Relaxed structures: Fm-3m Cu(111) on Fmmm Cs2P3(111)

10 cells of Cu(111) on 1 of Cs2P3(111), with [2-31] along [1-10]; the film is strained by +3.6% and −1.1% in the plane and −0.6% along its normal. The learned potential PET-MAD placed the film on the substrate, for up to three pairs of terminations. DFT then relaxed up to 6 Å on each side of the interface, with the rest of the substrate held and the rest of the film rigid, and the same atoms of each slab alone.

The interface (16 Cs, 60 Cu and 24 P atoms), relaxed in r2SCAN+rVV10:
100
Lattice="6.8602 0 0 3.2338 8.2317 0 0 0 48" pbc="T T F"
Cs 3.482 2.453 6.683
P 6.86 1.278 6.832
Cs 5.48 6.579 7.076
P 6.837 3.247 7.661
P 8.863 7.982 7.674
P 4.328 0.212 9.319
P 5.599 3.701 9.364
Cs 2.172 5.139 10.088
P 4.324 2.178 10.186
Cs 0.839 0.955 10.337
Cs 7.22 7.944 12.944
P 3.72 6.709 13.068
Cs 5.878 3.72 13.181
P 2.448 5.161 13.84
P 0.486 0.426 13.959
P 8.037 5.589 15.516
P 6.075 0.853 15.635
Cs 2.645 2.295 16.295
P 8.037 7.538 16.408
Cs 4.537 6.303 16.531
Cs 7.613 5.094 19.172
P 4.112 3.859 19.296
Cs 6.271 0.87 19.409
P 2.841 2.312 20.069
P 4.112 5.809 20.188
P 1.57 2.739 21.744
P 2.841 6.236 21.863
Cs 6.271 7.677 22.523
P 8.43 4.688 22.636
Cs 4.929 3.454 22.759
P 4.532 1.035 25.309
Cs 1.26 2.196 25.433
Cs 3.217 6.179 25.595
P 6.639 7.663 26.17
P 4.584 2.916 26.342
P 5.626 7.944 28.067
P 3.488 3.283 28.187
Cs 6.929 4.705 28.283
Cs 5.891 0.442 28.408
P 2.663 1.543 29.216
Cu 1.458 1.898 31.126
Cu 3.913 1.07 31.188
Cu 3.565 3.576 31.152
Cu 5.12 7.61 31.233
Cu 5.957 2.732 31.318
Cu 7.977 4.38 31.339
Cu 5.546 5.185 31.327
Cu 3.107 6.009 31.275
Cu 7.559 6.824 31.313
Cu 6.341 0.235 31.389
Cu 2.125 3.22 33.242
Cu 2.49 0.769 33.251
Cu 6.986 1.615 33.283
Cu 4.502 2.408 33.257
Cu 6.543 4.071 33.322
Cu 4.1 4.86 33.279
Cu 8.565 5.724 33.32
Cu 6.13 6.542 33.305
Cu 3.734 7.347 33.305
Cu 8.118 8.202 33.3
Cu 1.083 0.469 35.314
Cu 5.527 1.301 35.301
Cu 3.098 2.107 35.304
Cu 7.549 2.942 35.31
Cu 5.109 3.75 35.311
Cu 2.689 4.574 35.31
Cu 7.133 5.413 35.322
Cu 4.706 6.22 35.316
Cu 9.152 7.066 35.314
Cu 6.723 7.879 35.321
Cu 6.513 0.17 37.341
Cu 4.092 0.994 37.341
Cu 1.672 1.817 37.341
Cu 6.111 2.64 37.341
Cu 3.69 3.463 37.341
Cu 8.13 4.286 37.341
Cu 5.709 5.109 37.341
Cu 3.288 5.933 37.341
Cu 7.728 6.756 37.341
Cu 5.307 7.579 37.341
Cu 2.652 0.712 39.357
Cu 7.091 1.535 39.357
Cu 4.671 2.358 39.357
Cu 2.25 3.181 39.357
Cu 6.689 4.004 39.357
Cu 4.269 4.828 39.357
Cu 8.708 5.651 39.357
Cu 6.287 6.474 39.357
Cu 3.867 7.297 39.357
Cu 8.306 8.12 39.357
Cu 1.207 0.424 41.362
Cu 5.646 1.247 41.362
Cu 3.226 2.07 41.362
Cu 7.665 2.893 41.362
Cu 5.245 3.716 41.362
Cu 2.824 4.54 41.362
Cu 7.263 5.363 41.362
Cu 4.843 6.186 41.362
Cu 9.282 7.009 41.362
Cu 6.861 7.832 41.362

The slab of Fmmm Cs2P3(111) alone (16 Cs and 24 P atoms), relaxed in r2SCAN+rVV10:
40
Lattice="6.8602 0 0 3.2338 8.2317 0 0 0 35.84" pbc="T T F"
Cs 3.482 2.453 6.746
P 6.86 1.278 6.895
Cs 5.48 6.579 7.139
P 6.837 3.247 7.724
P 8.863 7.982 7.737
P 4.328 0.212 9.382
P 5.599 3.701 9.427
P 4.324 2.178 10.249
Cs 2.172 5.139 10.151
Cs 0.839 0.955 10.4
Cs 7.22 7.944 13.007
P 3.72 6.709 13.131
Cs 5.878 3.72 13.244
P 2.448 5.161 13.903
P 0.486 0.426 14.022
P 8.037 5.589 15.579
P 6.075 0.853 15.698
Cs 2.645 2.295 16.358
P 8.037 7.538 16.471
Cs 4.537 6.303 16.594
Cs 7.613 5.094 19.235
P 4.112 3.859 19.359
Cs 6.271 0.87 19.472
P 2.841 2.312 20.131
P 4.112 5.809 20.251
P 1.57 2.739 21.807
P 2.841 6.236 21.926
Cs 6.271 7.677 22.586
P 8.43 4.688 22.699
Cs 4.929 3.454 22.822
Cs 1.22 2.196 25.448
P 4.577 0.995 25.575
Cs 3.111 6.272 25.675
P 6.572 7.676 26.431
P 4.571 2.968 26.455
P 3.232 3.439 28.077
P 5.25 8.157 28.07
Cs 6.631 4.831 28.712
Cs 5.394 0.724 29.025
P 2.06 1.876 28.978

The strained slab of Fm-3m Cu(111) alone (60 Cu atoms), relaxed in r2SCAN+rVV10:
60
Lattice="6.8602 0 0 3.2338 8.2317 0 0 0 24" pbc="T T F"
Cu 6.364 0.234 6.97
Cu 3.943 1.057 6.971
Cu 1.523 1.88 6.97
Cu 5.965 2.703 6.97
Cu 3.545 3.527 6.971
Cu 7.984 4.349 6.969
Cu 5.563 5.175 6.971
Cu 3.143 5.997 6.97
Cu 7.582 6.818 6.97
Cu 5.165 7.644 6.969
Cu 2.512 0.762 8.98
Cu 6.953 1.585 8.979
Cu 4.532 2.408 8.979
Cu 2.111 3.231 8.978
Cu 6.551 4.055 8.978
Cu 4.131 4.877 8.979
Cu 8.57 5.701 8.977
Cu 6.148 6.526 8.979
Cu 3.729 7.348 8.977
Cu 8.168 8.17 8.978
Cu 1.081 0.464 10.995
Cu 5.52 1.288 10.995
Cu 3.1 2.111 10.995
Cu 7.54 2.935 10.995
Cu 5.12 3.757 10.994
Cu 2.699 4.58 10.995
Cu 7.139 5.404 10.994
Cu 4.718 6.226 10.995
Cu 9.157 7.05 10.994
Cu 6.736 7.873 10.996
Cu 6.51 0.167 13.011
Cu 4.09 0.991 13.011
Cu 1.669 1.814 13.011
Cu 6.109 2.637 13.011
Cu 3.688 3.46 13.011
Cu 8.127 4.283 13.011
Cu 5.707 5.106 13.011
Cu 3.286 5.93 13.011
Cu 7.725 6.753 13.011
Cu 5.305 7.576 13.011
Cu 2.649 0.709 15.026
Cu 7.089 1.532 15.026
Cu 4.668 2.355 15.026
Cu 2.247 3.178 15.026
Cu 6.687 4.001 15.026
Cu 4.266 4.825 15.026
Cu 8.706 5.648 15.026
Cu 6.285 6.471 15.026
Cu 3.864 7.294 15.026
Cu 8.304 8.117 15.026
Cu 1.204 0.421 17.031
Cu 5.644 1.244 17.031
Cu 3.223 2.067 17.031
Cu 7.663 2.89 17.031
Cu 5.242 3.713 17.031
Cu 2.821 4.537 17.031
Cu 7.261 5.36 17.031
Cu 4.84 6.183 17.031
Cu 9.28 7.006 17.031
Cu 6.859 7.829 17.031
